Relaxed structures from a DFT study of interstitial O in amorphous In-Ga-Zn oxide (In:Ga:Zn = 4:1:1)

They can include metastable forms and reference structures, such as a clean host or a free molecule. Learned potentials proposed many of the starting structures, and made any amorphous part.

A periodic cell (Ga12In48O103Zn12), relaxed in r2SCAN:
175
Lattice="13.1759 0 0 0 13.1759 0 0 0 13.1759" pbc="T T T"
In 7.95 10.361 0.012
O 1.572 6.633 0.179
In 10.677 12.543 0.191
O 4.034 11.335 0.294
O 2.63 1.462 0.389
O 6.276 8.871 0.526
O 0.916 9.295 0.47
O 9.162 5.817 0.632
In 7.59 7.2 0.571
O 5.104 0.76 0.741
O 11.786 1.146 0.729
O 11.916 10.951 0.661
O 1.302 12.414 0.846
O 12.084 4.751 0.996
O 12.128 7.358 1.009
O 8.962 8.868 1.045
In 10.983 9.089 0.981
O 6.574 11.513 1.123
O 7.951 1.237 1.167
O 0.912 3.004 1.32
Ga 0.447 10.902 1.369
O 9.239 11.756 1.443
O 4.314 3.397 1.538
In 3.29 12.88 1.545
O 3.826 6.411 1.677
O 3.273 9.253 1.655
In 5.159 10.075 1.918
In 5.995 2.164 2
Ga 2.603 2.654 1.992
In 2.124 7.654 2.015
In 12.2 2.859 2.199
Zn 7.515 12.746 2.243
Ga 12.312 6.055 2.323
Zn 9.007 2.112 2.518
In 8.87 5.126 2.578
O 7.289 6.537 2.634
O 7.442 3.459 2.811
O 10.254 3.493 2.758
O 3.148 1.213 3.145
In 4.326 5.046 3.066
O 0.714 6.632 3.102
O 11.119 9.465 3.084
O 0.858 10.726 3.152
O 4.084 11.619 3.17
O 10.751 6.237 3.346
In 9.542 10.843 3.321
O 2.508 3.921 3.44
O 6.282 0.754 3.598
O 12.385 1.377 3.635
O 9.298 0.648 3.689
O 5.769 8.983 3.757
O 12.722 4.166 3.98
Ga 7.157 7.721 3.996
O 7.718 11.536 3.96
Zn 2.591 10.712 4.126
O 8.577 8.938 4.267
Ga 10.985 0.491 4.414
In 10.428 7.974 4.44
O 11.078 11.834 4.407
Zn 10.79 4.454 4.497
O 5.116 3.939 4.632
In 1.385 5.378 4.61
In 12.573 10.413 4.555
In 4.617 12.996 4.705
O 8.84 4.864 4.824
O 3.668 6.238 4.808
O 2.479 8.903 4.799
In 2.833 2.402 4.935
In 7.135 3.537 4.899
Zn 4.255 8.135 4.989
In 7.808 0.219 5.151
O 12.286 8.448 5.343
In 6.774 10.271 5.336
In 12.967 2.496 5.442
O 1.284 1.079 5.661
O 6.907 7.045 5.708
O 11.129 1.566 5.942
O 3.141 11.755 5.854
O 4.341 1.494 5.966
O 1.624 3.78 5.976
O 6.159 12.244 6.033
O 7.82 2.046 6.107
O 11.452 5.04 6.263
O 5.125 9.387 6.342
In 4.734 5.138 6.438
O 0.983 6.48 6.412
O 0.359 10.794 6.404
O 9.973 7.293 6.468
In 1.466 8.641 6.561
O 9.148 12.732 6.602
In 8.425 5.754 6.725
O 6.726 4.453 6.885
In 12.134 7.043 6.885
O 12.326 4.04 6.96
In 1.581 12.718 6.957
O 7.814 9.706 7.197
O 10.362 10.083 7.229
Zn 3.925 10.592 7.324
Zn 1.476 4.842 7.597
O 4.622 6.805 7.624
In 6.263 8.067 7.58
In 10.411 0.895 7.744
Ga 9.304 8.594 7.651
Ga 4.095 1.947 7.753
Zn 12.175 10.225 7.754
Ga 9.036 11.339 7.765
O 3.846 3.786 7.869
Zn 6.075 12.728 7.91
In 7.489 2.812 8.023
O 9.336 4.32 8.07
O 0.012 8.509 8.167
O 2.73 9.185 8.232
O 2.78 0.872 8.4
O 5.826 1.447 8.4
Ga 11.152 4.474 8.38
O 8.014 7.098 8.411
O 12.402 0.97 8.53
O 11.785 6.148 8.729
O 4.624 11.692 8.779
O 1.185 11.874 8.812
O 7.603 11.859 8.973
O 10.319 12.212 8.988
O 8.976 1.632 9.118
O 2.091 6.201 9.111
O 1.231 3.784 9.231
In 3.712 7.554 9.379
O 9.814 8.547 9.462
O 5.574 8.756 9.513
In 1.231 9.887 9.653
Zn 6.075 10.7 9.661
O 11.333 3.357 9.806
In 0.221 6.72 9.84
In 0.054 2.323 9.923
In 3.11 4.333 9.947
O 12.319 10.54 9.867
In 12.443 12.603 9.927
O 7.261 3.654 9.998
In 2.867 12.697 10.034
Ga 8.765 7.172 10.171
Zn 5.799 1.475 10.333
In 9.307 3.65 10.299
In 8.924 12.946 10.405
O 4.451 5.854 10.533
O 4.642 3.06 10.709
In 10.653 9.81 10.829
O 9.607 5.702 10.879
O 0.851 0.493 10.96
O 0.885 8.299 10.99
O 2.452 10.877 11.01
O 4.4 0.382 11.22
In 6.066 4.653 11.318
O 10.914 0.259 11.426
O 7.267 0.595 11.492
O 7.894 7.952 11.578
In 5.851 8.469 11.638
O 6.417 10.666 11.568
O 12.742 5.985 11.727
O 3.761 8.187 11.749
O 9.426 11.191 11.822
O 12.989 2.808 11.986
O 11.299 8.354 12.125
Zn 11.17 2.123 12.248
O 9.378 2.762 12.193
O 2.718 4.325 12.187
In 5.596 12.383 12.529
In 4.213 2.356 12.621
In 10.826 6.09 12.62
Ga 7.792 1.978 12.669
In 3.693 6.224 12.733
O 5.943 6.242 12.665
Ga 0.165 7.776 12.656
In 2.801 9.82 12.742
O 6.355 3.105 12.841
In 0.721 4.551 12.931
In 0.655 1.047 13.043

A periodic cell (Ga12In48O103Zn12), relaxed in HSE06:
175
Lattice="13.1759 0 0 0 13.1759 0 0 0 13.1759" pbc="T T T"
In 7.944 10.358 0.002
O 1.578 6.661 0.175
In 10.685 12.54 0.208
O 4.021 11.325 0.307
O 2.633 1.464 0.382
O 0.931 9.343 0.425
In 7.59 7.193 0.548
O 6.276 8.859 0.513
O 9.188 5.84 0.615
O 11.792 1.144 0.735
O 11.913 10.955 0.679
O 5.104 0.742 0.751
O 1.293 12.438 0.867
O 12.118 4.78 1.009
O 12.152 7.404 1.009
O 8.967 8.863 0.984
In 10.975 9.104 0.981
O 6.571 11.492 1.117
O 7.947 1.238 1.171
O 0.92 3.005 1.321
Ga 0.454 10.911 1.365
O 9.246 11.755 1.449
In 3.28 12.873 1.549
O 4.324 3.36 1.566
O 3.29 9.208 1.636
O 3.817 6.349 1.676
In 5.154 10.057 1.912
In 6.014 2.154 2.005
Ga 2.605 2.637 1.996
In 2.156 7.612 2.008
In 12.218 2.881 2.212
Zn 7.505 12.732 2.242
Ga 12.328 6.099 2.307
Zn 9.016 2.113 2.528
In 8.888 5.131 2.55
O 7.343 6.56 2.616
O 10.263 3.509 2.73
O 7.461 3.457 2.806
O 3.095 1.182 3.143
In 4.305 5.015 3.087
O 0.744 6.612 3.099
O 11.104 9.473 3.082
O 0.854 10.714 3.149
O 4.08 11.616 3.168
O 10.771 6.264 3.333
In 9.552 10.862 3.329
O 2.513 3.882 3.471
O 6.277 0.74 3.588
O 9.3 0.658 3.709
O 12.355 1.406 3.65
O 5.784 8.986 3.752
O 12.728 4.152 3.998
Ga 7.176 7.73 3.985
O 7.735 11.539 3.975
Zn 2.586 10.713 4.137
O 8.59 8.945 4.257
Ga 10.984 0.486 4.43
In 10.428 7.984 4.438
O 11.088 11.833 4.405
Zn 10.804 4.496 4.471
In 12.576 10.411 4.55
O 5.187 4 4.632
In 1.378 5.355 4.621
In 4.622 12.992 4.7
O 8.853 4.892 4.81
O 3.653 6.219 4.811
O 2.5 8.917 4.847
In 2.732 2.331 4.935
In 7.176 3.569 4.893
Zn 4.263 8.118 5
In 7.805 0.229 5.153
O 12.274 8.457 5.339
In 6.783 10.275 5.333
In 12.921 2.5 5.467
O 1.21 1.053 5.688
O 6.932 7.061 5.699
O 4.292 1.502 5.932
O 3.146 11.764 5.856
O 11.129 1.525 5.973
O 1.577 3.75 5.98
O 6.157 12.251 6.02
O 7.788 2.056 6.099
O 11.459 5.064 6.252
O 5.149 9.386 6.339
In 4.755 5.126 6.433
O 0.984 6.473 6.41
O 0.357 10.804 6.39
O 9.982 7.313 6.471
In 1.472 8.626 6.574
O 9.124 12.744 6.617
In 8.442 5.77 6.718
O 12.246 4.049 6.947
O 6.753 4.469 6.89
In 12.143 7.047 6.877
In 1.585 12.695 6.956
O 7.819 9.715 7.187
O 10.358 10.1 7.26
Zn 3.931 10.576 7.316
Zn 1.5 4.817 7.605
O 4.639 6.803 7.596
In 6.275 8.066 7.568
Ga 4.091 1.95 7.727
Ga 9.306 8.606 7.653
Zn 12.182 10.235 7.745
In 10.397 0.888 7.768
Ga 9.027 11.348 7.773
O 3.837 3.788 7.855
Zn 6.076 12.729 7.906
In 7.49 2.825 8.019
O 9.34 4.35 8.078
O 0.017 8.521 8.15
O 2.728 9.168 8.241
O 2.807 0.842 8.381
O 5.819 1.46 8.387
Ga 11.146 4.497 8.408
O 8.02 7.112 8.395
O 12.362 0.986 8.59
O 11.824 6.156 8.721
O 4.632 11.68 8.769
O 1.187 11.876 8.813
O 7.597 11.858 8.98
O 10.3 12.227 9.001
O 8.965 1.648 9.114
O 2.091 6.19 9.121
O 1.254 3.748 9.239
In 3.729 7.525 9.349
O 9.795 8.559 9.472
O 5.572 8.737 9.504
In 1.235 9.896 9.652
Zn 6.075 10.689 9.66
O 11.323 3.385 9.829
In 0.234 6.726 9.848
In 0.034 2.338 9.949
O 12.317 10.559 9.876
O 7.258 3.677 9.994
In 3.105 4.326 9.969
In 12.438 12.612 9.952
In 2.887 12.681 10.013
Ga 8.757 7.17 10.156
Zn 5.787 1.467 10.324
In 9.294 3.658 10.305
In 8.917 12.94 10.415
O 4.454 5.84 10.517
O 4.622 3.049 10.738
In 10.658 9.81 10.824
O 9.622 5.713 10.863
O 0.824 0.502 10.974
O 0.868 8.313 10.974
O 2.47 10.873 10.998
O 4.406 0.357 11.217
In 6.05 4.636 11.32
O 10.89 0.241 11.454
O 7.268 0.589 11.489
O 7.854 7.906 11.558
In 5.842 8.466 11.631
O 6.401 10.659 11.573
O 12.748 6.003 11.732
O 3.77 8.175 11.754
O 9.418 11.169 11.815
O 12.98 2.817 12.002
O 11.298 8.366 12.126
O 9.362 2.753 12.181
O 2.698 4.364 12.185
Zn 11.158 2.114 12.264
In 5.579 12.364 12.538
In 4.235 2.32 12.639
In 10.831 6.134 12.592
Ga 7.788 1.963 12.668
In 3.699 6.223 12.732
O 5.931 6.208 12.67
Ga 0.178 7.804 12.657
In 2.815 9.811 12.728
O 6.347 3.083 12.833
In 0.717 4.562 12.935
In 0.655 1.059 13.048

A periodic cell (Ga12In48O103Zn12, charge -1, net moment 1 μB), relaxed in r2SCAN:
175
Lattice="13.1759 0 0 0 13.1759 0 0 0 13.1759" pbc="T T T"
O 1.681 6.536 0.237
In 10.708 12.553 0.176
O 0.909 9.341 0.27
O 4.011 11.31 0.33
O 2.65 1.415 0.431
O 6.267 8.873 0.521
In 7.612 7.253 0.596
O 11.801 1.165 0.744
O 9.217 5.915 0.683
O 11.895 10.957 0.736
O 5.122 0.736 0.759
O 1.287 12.412 0.843
O 12.169 7.371 0.857
In 10.976 9.078 0.877
O 12.139 4.711 1.089
O 6.568 11.513 1.131
O 8.013 1.308 1.158
O 8.926 9.02 1.216
Ga 0.476 10.85 1.29
O 0.922 2.911 1.351
O 4.114 6.292 1.444
O 9.202 11.828 1.366
O 4.335 3.313 1.592
O 3.299 9.131 1.597
In 3.262 12.84 1.595
In 5.133 10.082 1.918
In 6.078 2.152 1.974
Ga 2.612 2.577 2.044
Ga 12.311 6.149 2.234
In 2.445 7.404 2.174
Zn 7.562 12.772 2.226
In 12.226 2.835 2.272
Zn 9.021 2.198 2.549
In 8.902 5.172 2.615
O 7.279 6.544 2.627
O 7.432 3.515 2.842
O 10.299 3.542 2.856
In 4.385 5.037 2.985
O 0.687 6.659 3.04
O 11.133 9.36 2.99
O 0.926 10.648 3.077
In 9.408 10.634 3.097
O 3.124 1.175 3.244
O 4.017 11.571 3.218
O 10.806 6.271 3.342
O 2.517 3.921 3.408
O 6.255 0.751 3.573
O 9.213 0.709 3.676
O 12.332 1.282 3.663
O 5.766 8.994 3.735
O 7.716 11.524 3.923
Ga 7.129 7.706 4.01
O 12.845 4.057 4.118
O 3.36 6.646 4.068
O 10.875 11.76 4.183
O 8.557 8.906 4.259
In 12.515 10.52 4.349
Zn 2.479 10.768 4.314
Ga 10.884 0.392 4.373
Zn 10.864 4.551 4.54
In 1.403 5.416 4.539
In 10.431 7.996 4.46
O 5.106 4.185 4.703
In 4.564 13.045 4.684
O 8.819 4.942 4.827
In 7.108 3.638 4.93
Zn 4.188 8.294 4.863
In 2.926 2.577 5
In 7.775 0.227 5.136
O 2.466 9.082 5.262
In 6.772 10.303 5.319
In 12.807 2.405 5.482
O 12.104 8.746 5.474
O 6.906 7.05 5.719
O 1.39 1.468 5.885
O 11.013 1.464 5.927
O 3.064 11.916 5.9
O 4.423 1.566 5.969
O 6.126 12.264 5.996
O 7.736 2.072 6.07
O 2.561 4.398 6.073
O 13.157 11.54 6.102
O 11.359 5.199 6.258
O 0.792 6.443 6.276
O 5.116 9.441 6.319
O 9.929 7.336 6.485
In 4.616 4.97 6.671
O 9.071 12.755 6.654
In 8.428 5.763 6.771
In 12.105 7.2 6.939
O 6.698 4.465 6.962
In 1.885 8.077 6.97
In 1.434 12.854 6.971
O 12.85 3.726 7.17
O 7.769 9.724 7.185
Zn 12.242 10.251 7.174
O 10.339 10.115 7.277
Zn 3.832 10.62 7.273
O 4.43 6.872 7.447
Zn 1.345 4.808 7.539
In 6.199 8.053 7.514
Ga 9.253 8.635 7.631
In 10.452 0.833 7.781
Ga 4.172 1.769 7.787
Ga 9.038 11.346 7.796
Zn 6.147 12.633 7.892
In 7.512 2.772 8.018
O 9.393 4.276 7.989
Ga 11.295 4.443 8.043
O 0.067 8.777 8.008
O 4.048 3.569 8.158
O 2.76 0.838 8.442
O 5.905 1.329 8.434
O 7.946 7.105 8.434
O 2.84 9.231 8.431
O 12.473 0.939 8.517
O 11.877 6.12 8.696
O 2.026 6.465 8.71
O 4.637 11.665 8.745
O 1.127 11.795 8.775
O 7.629 11.816 9.024
O 10.369 12.175 9.033
O 9.021 1.611 9.117
O 9.797 8.562 9.413
O 1.196 4.081 9.484
In 3.73 7.555 9.462
O 5.629 8.673 9.501
O 11.404 3.432 9.62
Zn 6.045 10.653 9.644
In 1.092 9.802 9.694
In 0.049 2.384 9.871
In 0.325 6.282 9.919
In 12.506 12.572 9.939
O 7.347 3.655 9.968
In 3.194 4.109 10.011
In 2.852 12.591 10.014
In 9.423 3.709 10.175
Ga 8.739 7.246 10.183
Zn 5.817 1.36 10.354
In 8.954 12.96 10.431
O 4.374 5.76 10.48
O 12.458 10.618 10.505
O 4.773 2.986 10.82
In 10.615 9.853 10.758
O 0.906 0.546 10.924
O 9.528 5.737 10.866
O 0.879 8.048 10.92
O 2.449 10.785 10.981
O 4.381 0.31 11.213
In 6.171 4.609 11.307
O 10.921 0.302 11.437
O 7.295 0.612 11.525
O 7.972 8.104 11.624
In 5.891 8.451 11.635
O 6.36 10.657 11.557
O 3.788 8.134 11.692
O 12.748 5.871 11.814
O 9.396 11.224 11.8
O 12.986 2.802 11.966
O 9.416 2.844 12.117
O 10.946 8.314 12.081
O 2.741 4.206 12.21
Zn 11.171 2.143 12.28
In 10.785 6.179 12.527
O 6.059 6.294 12.482
Ga 7.859 2.032 12.643
In 3.729 6.15 12.614
In 5.572 12.361 12.551
In 4.249 2.322 12.697
Ga 0.356 7.679 12.678
In 2.843 9.77 12.723
O 6.426 3.15 12.914
In 0.669 1.036 13.018
In 0.735 4.469 13.005
In 7.939 10.385 13.137

A periodic cell (Ga12In48O103Zn12, charge -1, net moment 1 μB), relaxed in HSE06:
175
Lattice="13.1759 0 0 0 13.1759 0 0 0 13.1759" pbc="T T T"
O 1.682 6.553 0.226
In 10.71 12.551 0.2
O 0.927 9.365 0.254
O 3.999 11.3 0.333
O 2.659 1.407 0.428
O 6.269 8.855 0.512
In 7.625 7.246 0.576
O 9.241 5.923 0.666
O 11.898 10.954 0.725
O 5.128 0.725 0.754
O 11.803 1.157 0.758
O 12.172 7.398 0.853
In 10.965 9.092 0.881
O 1.282 12.427 0.864
O 12.195 4.716 1.128
O 6.564 11.493 1.12
O 8.008 1.311 1.164
O 8.927 9.008 1.172
Ga 0.48 10.857 1.285
O 0.931 2.889 1.354
O 4.09 6.225 1.437
O 9.209 11.822 1.381
O 4.343 3.279 1.62
O 3.322 9.093 1.571
In 3.259 12.832 1.59
In 5.133 10.064 1.905
In 6.09 2.14 1.98
Ga 2.615 2.552 2.053
Ga 12.327 6.178 2.226
In 2.463 7.379 2.159
Zn 7.545 12.757 2.223
In 12.247 2.85 2.291
Zn 9.021 2.198 2.567
In 8.921 5.175 2.597
O 7.335 6.566 2.613
O 7.439 3.515 2.846
O 10.306 3.555 2.833
In 4.362 5.008 2.999
O 0.712 6.649 3.033
O 11.12 9.382 2.989
O 0.915 10.639 3.074
In 9.425 10.667 3.124
O 4.019 11.569 3.204
O 3.101 1.151 3.251
O 10.824 6.293 3.338
O 2.517 3.891 3.426
O 6.251 0.735 3.562
O 9.216 0.722 3.707
O 12.311 1.317 3.687
O 5.784 8.999 3.727
O 7.729 11.529 3.94
Ga 7.156 7.72 3.996
O 12.857 4.052 4.146
O 3.357 6.639 4.051
O 8.577 8.921 4.245
O 10.898 11.775 4.19
In 12.518 10.523 4.349
Zn 2.481 10.76 4.303
Ga 10.884 0.403 4.396
Zn 10.883 4.578 4.524
In 1.412 5.415 4.542
In 10.435 8.008 4.453
O 5.144 4.241 4.711
In 4.564 13.042 4.671
O 8.835 4.952 4.819
In 7.127 3.669 4.927
Zn 4.207 8.279 4.856
In 2.866 2.545 5.013
In 7.766 0.24 5.142
O 2.506 9.089 5.287
In 6.78 10.309 5.322
In 12.785 2.414 5.513
O 12.101 8.75 5.462
O 6.943 7.069 5.707
O 1.349 1.452 5.907
O 3.076 11.91 5.886
O 11.027 1.437 5.965
O 4.388 1.566 5.951
O 6.12 12.267 5.984
O 7.697 2.086 6.063
O 2.557 4.385 6.071
O 0.01 11.52 6.093
O 11.373 5.209 6.266
O 0.805 6.461 6.265
O 5.146 9.424 6.315
O 9.947 7.351 6.482
In 4.622 4.942 6.681
O 9.044 12.771 6.669
In 8.443 5.774 6.76
In 12.118 7.209 6.927
O 6.714 4.476 6.963
In 1.869 8.096 6.968
In 1.462 12.826 6.959
O 12.822 3.756 7.169
O 7.78 9.734 7.172
Zn 12.238 10.264 7.176
O 10.338 10.135 7.289
Zn 3.846 10.592 7.255
Zn 1.341 4.817 7.542
O 4.468 6.839 7.456
In 6.214 8.038 7.504
Ga 9.261 8.649 7.621
In 10.429 0.835 7.808
Ga 4.175 1.764 7.775
Ga 9.029 11.357 7.801
Zn 6.146 12.628 7.891
In 7.507 2.784 8.015
O 9.396 4.3 7.989
O 0.074 8.789 7.992
Ga 11.289 4.474 8.067
O 4.037 3.557 8.166
O 2.79 0.795 8.421
O 5.903 1.334 8.428
O 7.96 7.117 8.41
O 2.838 9.208 8.433
O 12.416 0.968 8.589
O 11.907 6.145 8.687
O 2.017 6.464 8.72
O 4.645 11.637 8.732
O 1.13 11.807 8.775
O 7.62 11.812 9.03
O 10.341 12.194 9.043
O 9.003 1.631 9.117
In 3.744 7.529 9.438
O 9.772 8.591 9.415
O 1.198 4.065 9.494
O 5.633 8.645 9.496
O 11.389 3.478 9.648
Zn 6.053 10.632 9.646
In 1.088 9.805 9.69
In 0.012 2.41 9.91
In 0.328 6.291 9.933
O 7.338 3.693 9.955
In 3.184 4.092 10.025
In 2.877 12.56 9.988
In 12.514 12.588 9.959
In 9.405 3.722 10.179
Ga 8.731 7.253 10.161
Zn 5.803 1.344 10.353
O 12.433 10.625 10.442
In 8.945 12.955 10.443
O 4.355 5.742 10.483
O 4.75 2.968 10.841
O 9.539 5.756 10.841
In 10.606 9.864 10.758
O 0.875 0.563 10.946
O 0.844 8.063 10.917
O 2.44 10.78 10.973
O 4.388 0.269 11.199
In 6.15 4.594 11.308
O 10.885 0.284 11.472
O 7.296 0.613 11.521
O 7.95 8.074 11.608
In 5.885 8.433 11.633
O 6.343 10.64 11.565
O 3.79 8.124 11.681
O 12.742 5.877 11.822
O 9.374 11.206 11.798
O 12.967 2.811 11.993
O 9.397 2.84 12.106
O 10.945 8.341 12.083
O 2.725 4.218 12.217
Zn 11.15 2.13 12.307
In 10.777 6.229 12.488
O 6.051 6.276 12.476
Ga 7.851 2.024 12.645
In 3.722 6.148 12.607
In 5.556 12.341 12.553
In 4.26 2.316 12.721
Ga 0.362 7.697 12.682
In 2.854 9.76 12.707
O 6.416 3.14 12.907
In 0.669 1.046 13.031
In 0.731 4.472 13.013
In 7.93 10.372 13.132

A periodic cell (Ga12In48O103Zn12, charge -2), relaxed in r2SCAN:
175
Lattice="13.1759 0 0 0 13.1759 0 0 0 13.1759" pbc="T T T"
O 1.684 6.54 0.233
In 10.71 12.591 0.205
O 0.903 9.35 0.26
O 4.011 11.313 0.326
O 2.663 1.413 0.423
O 6.261 8.877 0.516
In 7.617 7.26 0.591
O 11.816 1.197 0.735
O 9.223 5.918 0.67
O 11.894 10.981 0.739
O 5.134 0.74 0.757
O 12.162 7.39 0.844
O 1.287 12.423 0.831
In 10.973 9.104 0.864
O 12.172 4.71 1.103
O 6.567 11.515 1.129
O 8.042 1.311 1.163
O 8.927 9.016 1.198
O 0.929 2.906 1.338
Ga 0.478 10.861 1.282
O 4.119 6.297 1.45
O 9.206 11.835 1.382
O 4.346 3.311 1.6
O 3.294 9.131 1.587
In 3.261 12.841 1.59
In 5.129 10.079 1.916
In 6.094 2.154 1.973
Ga 2.618 2.576 2.036
Ga 12.315 6.167 2.22
In 2.445 7.403 2.174
Zn 7.556 12.775 2.226
In 12.253 2.844 2.305
Zn 9.04 2.206 2.566
In 8.916 5.178 2.608
O 7.284 6.554 2.611
O 7.443 3.512 2.835
O 10.32 3.554 2.874
In 4.384 5.035 2.987
O 0.69 6.662 3.038
O 11.132 9.377 2.983
O 0.928 10.649 3.069
In 9.42 10.664 3.119
O 3.129 1.171 3.233
O 4.012 11.565 3.214
O 10.812 6.286 3.325
O 2.519 3.915 3.404
O 6.256 0.739 3.562
O 9.229 0.716 3.695
O 12.343 1.314 3.71
O 5.756 8.994 3.732
O 7.716 11.536 3.933
Ga 7.13 7.707 4.003
O 3.356 6.642 4.07
O 12.872 4.051 4.179
O 8.549 8.927 4.232
O 10.898 11.777 4.195
Zn 2.477 10.752 4.318
Ga 10.902 0.413 4.401
In 10.421 8.005 4.446
In 12.522 10.505 4.35
In 1.41 5.411 4.542
Zn 10.885 4.569 4.566
O 5.104 4.186 4.701
In 4.559 13.042 4.679
O 8.779 4.972 4.78
In 7.109 3.67 4.928
Zn 4.18 8.278 4.889
In 2.9 2.562 4.998
In 7.772 0.236 5.139
O 2.445 9.061 5.266
In 6.76 10.302 5.316
O 12.11 8.721 5.469
In 12.812 2.436 5.591
O 6.927 7.052 5.707
O 1.384 1.402 5.832
O 3.069 11.897 5.893
O 11.013 1.462 5.968
O 4.414 1.566 5.963
O 6.118 12.264 5.993
O 7.71 2.082 6.056
O 2.565 4.383 6.08
O 0.001 11.482 6.11
O 11.171 5.219 6.291
O 0.75 6.396 6.274
O 5.112 9.422 6.319
O 9.871 7.432 6.458
In 4.631 4.951 6.678
O 9.049 12.772 6.677
In 8.55 5.74 6.757
In 12.028 7.106 6.901
O 6.724 4.49 6.96
In 1.804 8.067 6.967
In 1.431 12.827 6.966
O 7.736 9.753 7.198
O 10.312 10.154 7.243
Zn 12.217 10.198 7.161
Zn 3.822 10.597 7.273
O 12.98 3.482 7.43
Zn 1.323 4.768 7.55
O 4.46 6.848 7.452
In 6.22 8.018 7.499
Ga 9.23 8.682 7.626
In 10.443 0.813 7.815
Ga 4.173 1.766 7.783
Ga 9.01 11.361 7.815
Zn 6.133 12.637 7.891
In 7.532 2.787 8.011
O 9.373 4.199 8.001
Ga 11.352 4.368 7.958
O 0.016 8.737 8.025
O 4.051 3.562 8.171
O 2.75 0.846 8.432
O 5.907 1.337 8.428
O 7.965 7.09 8.425
O 2.818 9.222 8.406
O 12.454 0.862 8.528
O 11.883 6.06 8.692
O 2.018 6.495 8.662
O 4.622 11.663 8.735
O 1.142 11.783 8.776
O 7.598 11.826 9.038
O 9.001 1.577 9.135
O 10.338 12.124 9.078
In 3.727 7.549 9.431
O 9.773 8.608 9.407
O 5.627 8.667 9.487
O 11.377 3.409 9.615
O 1.229 4.164 9.601
Zn 6.029 10.647 9.633
In 0.057 2.437 9.71
In 1.089 9.795 9.682
In 0.325 6.288 9.899
O 7.347 3.633 9.989
In 3.222 4.106 10.035
In 2.842 12.601 10.016
In 12.532 12.572 9.988
In 9.427 3.734 10.166
Ga 8.732 7.269 10.167
Zn 5.837 1.371 10.35
O 4.383 5.771 10.482
O 12.475 10.616 10.533
In 8.941 12.961 10.451
In 10.604 9.903 10.74
O 4.797 2.99 10.834
O 0.948 0.545 10.904
O 9.513 5.761 10.861
O 0.897 8.043 10.915
O 2.456 10.778 10.97
O 4.393 0.314 11.199
In 6.191 4.617 11.317
O 10.933 0.293 11.45
O 7.292 0.619 11.547
O 7.961 8.113 11.616
In 5.884 8.455 11.625
O 6.348 10.657 11.551
O 3.788 8.136 11.688
O 12.742 5.894 11.815
O 9.381 11.239 11.82
O 13.019 2.799 11.898
O 9.435 2.846 12.108
O 10.932 8.349 12.063
Zn 11.207 2.158 12.227
O 2.778 4.202 12.251
In 10.777 6.218 12.504
O 6.062 6.298 12.489
In 5.572 12.367 12.544
Ga 7.881 2.044 12.65
In 3.734 6.158 12.618
In 4.264 2.336 12.708
Ga 0.361 7.679 12.669
In 2.841 9.771 12.714
O 6.446 3.161 12.932
In 0.683 1.057 12.983
In 0.733 4.459 12.973
In 7.931 10.384 13.136
